Relaxed crystal structures

BaLa5Se8 (I-4), relaxed in r2SCAN+rVV10:
{"group": "I-4", "cell": {"a": 9.173, "c": 9.115}, "sites": [["Ba", "2a", 0, 0, 0], ["La", "2c", 0, 0.5, 0.25], ["La", "8g", 0.1272, 0.2509, 0.6275], ["Se", "8g", 0.0777, 0.3338, 0.9484], ["Se", "8g", 0.0748, 0.179, 0.3076]]}

SrLa5Te8 (I-4), relaxed in r2SCAN+rVV10:
{"group": "I-4", "cell": {"a": 9.699, "c": 9.7}, "sites": [["Sr", "2a", 0, 0, 0], ["La", "2c", 0, 0.5, 0.25], ["La", "8g", 0.1259, 0.2507, 0.6283], ["Te", "8g", 0.0752, 0.3275, 0.9516], ["Te", "8g", 0.0758, 0.1766, 0.3052]]}

SrAc5Se8 (I-4), relaxed in r2SCAN+rVV10:
{"group": "I-4", "cell": {"a": 9.346, "c": 9.334}, "sites": [["Sr", "2a", 0, 0, 0], ["Ac", "2c", 0, 0.5, 0.25], ["Ac", "8g", 0.1284, 0.2494, 0.6291], ["Se", "8g", 0.0731, 0.3244, 0.9527], ["Se", "8g", 0.0766, 0.1746, 0.3042]]}

BaAc5Se8 (I-4), relaxed in r2SCAN+rVV10:
{"group": "I-4", "cell": {"a": 9.418, "c": 9.364}, "sites": [["Ba", "2a", 0, 0, 0], ["Ac", "2c", 0, 0.5, 0.25], ["Ac", "8g", 0.1283, 0.2501, 0.6283], ["Se", "8g", 0.0763, 0.3312, 0.9505], ["Se", "8g", 0.076, 0.1764, 0.3054]]}

SrAc5Te8 (I-4), relaxed in r2SCAN+rVV10:
{"group": "I-4", "cell": {"a": 9.94, "c": 9.979}, "sites": [["Sr", "2a", 0, 0, 0], ["Ac", "2c", 0, 0.5, 0.25], ["Ac", "8g", 0.1248, 0.2505, 0.6283], ["Te", "8g", 0.0743, 0.3242, 0.9533], ["Te", "8g", 0.0768, 0.1751, 0.3033]]}
